Relaxed structures from a DFT study of the aqueous equilibrium [Ti(H2O)6]³⁺ + Cl⁻ ⇌ [TiCl(H2O)5]²⁺ + H2O

They can include metastable forms and fragments. Learned potentials proposed many of the starting structures.

A dissolved species (1 Cl, 10 H, 5 O and 1 Ti atoms, charge +2, doublet), relaxed in B3LYP-D4 in a continuum of water:
17
pbc="F F F"
Ti 0.195 -0.383 -0.358
Cl 0.931 -1.871 -1.955
O -0.63 0.936 -1.746
O 0.924 -1.508 1.239
O 1.91 0.773 -0.302
O -1.671 -1.234 -0.085
O -0.49 0.997 1.15
H -0.226 1.795 -1.956
H -1.59 1.03 -1.866
H 1.693 -1.223 1.761
H 0.339 -2.006 1.834
H 2.561 0.746 0.419
H 2.002 1.628 -0.754
H -2.485 -0.918 -0.51
H -1.925 -1.766 0.688
H -1.448 1.121 1.261
H -0.091 1.883 1.179

A dissolved species (1 Cl, 12 H, 6 O and 1 Ti atoms, charge +2, doublet), relaxed in B3LYP-D4 in a continuum of water:
20
pbc="F F F"
Ti -0.074 -0.208 0.33
Cl 0.049 -1.302 2.418
O 0.881 -1.919 -0.666
O -0.072 0.745 -1.559
O -2.042 0.575 0.889
O 2.087 0.201 0.427
O 0.25 1.743 1.17
O -1.573 -1.49 -0.469
H 1.345 -1.696 -1.49
H 1.52 -2.42 -0.132
H 0.759 0.906 -2.037
H -0.65 1.506 -1.738
H -2.395 1.309 0.358
H -2.172 0.83 1.818
H 2.495 0.44 -0.423
H 2.641 -0.511 0.789
H -0.368 2.471 0.994
H 1.152 2.099 1.105
H -2.481 -1.171 -0.6
H -1.353 -2.107 -1.185

A dissolved species (1 Cl, 10 H, 5 O and 1 Ti atoms, charge +2, doublet), relaxed in B3LYP-D4 in a continuum of water:
17
pbc="F F F"
Ti 0.061 0.142 0.542
Cl 0.446 0.602 2.765
O 1.396 -1.46 0.481
O -1.319 1.691 0.314
O 1.548 1.374 -0.209
O -1.49 -1.194 0.84
O -0.315 -0.265 -1.54
H 2.428 1.055 -0.47
H -1.378 -2.159 0.84
H -2.269 1.525 0.194
H 2.253 -1.399 0.024
H 0.403 -0.111 -2.176
H -1.105 2.506 -0.172
H -2.419 -1.004 0.625
H -0.715 -1.12 -1.777
H 1.376 2.198 -0.695
H 1.098 -2.383 0.414

A dissolved species with 12 outer waters (1 Cl, 34 H, 17 O and 1 Ti atoms, charge +2, doublet), relaxed in B3LYP-D4 in a continuum of water:
53
pbc="F F F"
Ti 0.173 -0.826 -2.26
Cl 0.734 -2.373 -3.92
O -0.503 0.658 -3.6
O 0.755 -1.987 -0.637
O 2.056 0.087 -2.21
O -1.787 -1.534 -2.015
O -0.419 0.597 -0.842
H 0.017 1.495 -3.539
H -1.458 0.869 -3.465
H 1.445 -1.552 -0.07
H 0.007 -2.338 -0.084
H 2.474 0.036 -1.308
H 2.047 1.03 -2.508
H -2.477 -0.855 -2.2
H -1.952 -1.956 -1.13
H -0.655 0.384 0.103
H -0.04 1.509 -0.817
O 1.369 2.572 -3.019
H 1.837 3.255 -3.521
H 1.195 2.941 -2.122
O -2.142 -5.473 0.115
H -1.683 -6.027 0.766
H -3.081 -5.687 0.232
O -2.263 -1.759 2.824
H -1.869 -2.19 3.599
H -3.203 -1.652 3.043
O 1.495 1.6 1.736
H 1.853 1.925 2.596
H 0.619 1.19 1.924
O -1.023 0.48 1.734
H -1.714 1.184 1.692
H -1.442 -0.294 2.173
O -1.595 -2.795 0.344
H -1.803 -3.76 0.309
H -1.886 -2.475 1.227
O 2.69 -0.411 0.338
H 2.347 0.315 0.916
H 3.555 -0.7 0.711
O -2.881 2.471 1.376
H -3.021 2.54 0.418
H -2.555 3.347 1.637
O 0.702 3.045 -0.413
H 1.081 2.668 0.423
H 0.056 3.712 -0.138
O 5.114 -1.303 1.295
H 5.779 -0.601 1.379
H 5.066 -1.698 2.18
O -3.146 0.691 -2.88
H -3.417 1.348 -2.218
H -3.873 0.661 -3.522
O 2.616 2.525 4.079
H 2.135 3.259 4.493
H 2.675 1.852 4.775

A dissolved species with 12 outer waters (1 Cl, 34 H, 17 O and 1 Ti atoms, charge +2, doublet), relaxed in B3LYP-D4 in a continuum of water:
53
pbc="F F F"
Ti 1.679 -0.908 -0.669
Cl 3.488 -1.955 -1.703
O 1.025 0.154 -2.331
O 1.995 -1.758 1.219
O 2.761 0.774 -0.064
O 0.306 -2.421 -1.102
O -0.002 0.025 0.286
H 1.053 1.141 -2.229
H 0.15 -0.139 -2.696
H 2.109 -1.076 1.924
H 1.27 -2.383 1.483
H 2.751 0.898 0.92
H 2.467 1.615 -0.503
H -0.396 -2.149 -1.749
H -0.106 -2.827 -0.298
H -0.275 -0.3 1.183
H -0.034 1.026 0.346
O -2.629 0.003 -0.767
H -1.73 -0.084 -0.377
H -3.176 -0.638 -0.289
O -0.671 -5.715 2.451
H -0.549 -5.775 3.412
H -1.567 -6.054 2.299
O -0.258 -3.214 1.409
H -0.744 -2.543 1.931
H -0.436 -4.096 1.817
O -2.315 -2.01 -5.26
H -2.881 -2.793 -5.167
H -2.877 -1.359 -5.71
O -0.28 2.652 0.582
H -1.26 2.747 0.474
H -0.085 2.693 1.544
O 1.488 2.656 -1.486
H 1.746 3.497 -1.932
H 0.819 2.871 -0.797
O -0.985 -0.841 2.655
H -1.859 -0.466 2.849
H -0.456 -0.686 3.454
O 2.278 4.93 -2.807
H 1.546 5.41 -3.227
H 2.703 5.589 -2.235
O -2.955 2.648 0.02
H -2.973 1.699 -0.25
H -3.565 2.71 0.771
O -1.257 -1.139 -2.885
H -1.96 -0.749 -2.321
H -1.677 -1.438 -3.727
O 2.457 0.552 2.611
H 1.745 1.165 2.917
H 3.186 0.652 3.241
O 0.45 2.338 3.25
H -0.272 1.965 3.781
H 0.759 3.108 3.755
